Relaxed structures: K0.5Na0.5Ta0.5Sb0.5O3/AgTaO3 on KNb0.5Sb0.5O3(001)

Each layer is strained to the substrate's lattice, and an alloy is one ordered cell. In a superlattice, the layers' middles were held while the interfaces relaxed.

Bulk K0.5Na0.5Ta0.5Sb0.5O3, strained in its (001) plane, started from a⁻a⁻c⁻ tilts (K0.5Na0.5Ta0.5Sb0.5O3), relaxed in r2SCAN:
{"group": "P4_2/mmc", "cell": {"a": 5.629, "c": 7.869}, "sites": [["K", "2f", 0.5, 0.5, 0.25], ["Na", "2e", 0, 0, 0.25], ["O", "4i", 0, 0.5, 0.2503], ["O", "8q", 0.2472, 0.2473, 0.5], ["Sb", "2d", 0, 0.5, 0.5], ["Ta", "2c", 0, 0.5, 0]]}

A superlattice of the two layers (11 Ag, 7 K, 6 Na, 72 O, 7 Sb and 17 Ta atoms), relaxed in r2SCAN:
120
Lattice="5.629 0 0 0 5.629 0 0.0013 -0.001 46.9914" pbc="T T T"
Ta 0.018 0.023 -0.003
Sb 2.785 2.839 -0.001
O 4.22 1.459 0.16
O 4.149 4.293 0.159
O 0.299 0.02 1.948
Ag 5.621 2.825 1.907
O 2.464 2.857 1.94
Ag 2.858 5.625 1.94
O 4.121 1.304 3.658
O 4.334 4.124 3.662
Ta 0.113 0.015 3.913
Ta 2.932 2.812 3.872
O 1.312 1.521 4.124
O 1.515 4.329 4.132
Ag 0.041 2.84 5.837
O 3.165 2.803 5.835
O 5.269 5.619 5.842
Ag 2.828 0.011 5.852
O 1.409 1.406 7.535
O 1.406 4.22 7.535
Ta 0 0 7.788
Ta 2.814 2.815 7.788
O 4.223 1.409 8.041
O 4.22 4.223 8.041
O 0.367 0 9.735
O 2.447 2.814 9.735
Ag 5.611 2.814 9.735
Ag 2.833 5.628 9.735
O 4.223 1.409 11.429
O 4.22 4.223 11.429
Ta 0 0 11.682
Ta 2.814 2.814 11.682
O 1.409 1.406 11.935
O 1.406 4.22 11.935
Ag 2.796 0.001 13.629
O 5.262 0 13.629
Ag 0.018 2.815 13.629
O 3.182 2.815 13.629
O 1.465 1.342 15.329
O 1.353 4.168 15.332
Ta 5.528 0.005 15.589
Ta 2.72 2.81 15.552
O 4.285 1.474 15.819
O 4.162 4.275 15.819
O 2.502 2.796 17.516
Ag 5.573 2.82 17.546
O 0.333 5.615 17.515
Ag 2.801 5.626 17.527
O 4.177 1.372 19.3
O 4.186 4.227 19.297
Ta 2.771 2.804 19.463
Ta 5.618 5.619 19.463
O 1.361 1.422 19.641
O 1.372 4.196 19.637
O 3.032 2.807 21.436
K 2.812 5.621 21.437
O 5.492 5.617 21.435
Ag 5.625 2.806 21.458
O 1.404 1.41 23.322
O 1.404 4.205 23.325
Sb 2.824 2.807 23.397
Ta 5.619 5.622 23.405
O 4.236 1.408 23.5
O 4.236 4.207 23.503
Na 0.007 2.808 25.377
O 2.711 2.808 25.358
O 0.076 5.625 25.373
K 2.81 5.624 25.373
O 4.235 1.421 27.291
Ta 2.802 2.811 27.326
O 4.236 4.201 27.29
Sb 5.627 5.625 27.328
O 1.389 1.419 27.367
O 1.39 4.203 27.367
O 2.846 2.812 29.292
Na 5.612 2.813 29.29
K 2.815 5.627 29.291
O 5.606 5.627 29.288
Ta 0 0 31.253
O 1.393 1.422 31.253
O 4.238 1.423 31.253
Sb 2.815 2.814 31.253
O 1.392 4.205 31.253
O 4.237 4.207 31.253
O 0.001 -0.001 33.222
K 2.815 -0.001 33.22
Na 0.001 2.814 33.22
O 2.815 2.814 33.218
Sb 0.001 -0.001 35.188
O 1.393 1.422 35.188
O 4.238 1.421 35.187
Ta 2.815 2.814 35.188
O 1.393 4.207 35.188
O 4.238 4.206 35.188
K 2.815 0 37.155
O 5.629 0 37.153
Na 0.001 2.814 37.155
O 2.816 2.813 37.157
Ta 0.006 0.005 39.123
O 1.388 1.428 39.1
O 4.233 1.428 39.148
Sb 2.81 2.82 39.124
O 1.388 4.211 39.1
O 4.232 4.212 39.147
O 0.06 0.007 41.094
K 2.815 0.01 41.089
Na 0.02 2.825 41.088
O 2.73 2.827 41.091
O 4.24 1.438 42.977
O 4.238 4.222 42.983
Sb 0.001 0.014 43.06
O 1.394 1.44 43.133
Ta 2.832 2.829 43.06
O 1.392 4.217 43.139
K 2.818 0.015 45.021
O 5.485 0.033 45.018
Na 0.001 2.817 44.986
O 3.005 2.831 45.032
O 1.386 1.428 46.807
O 1.324 4.188 46.785
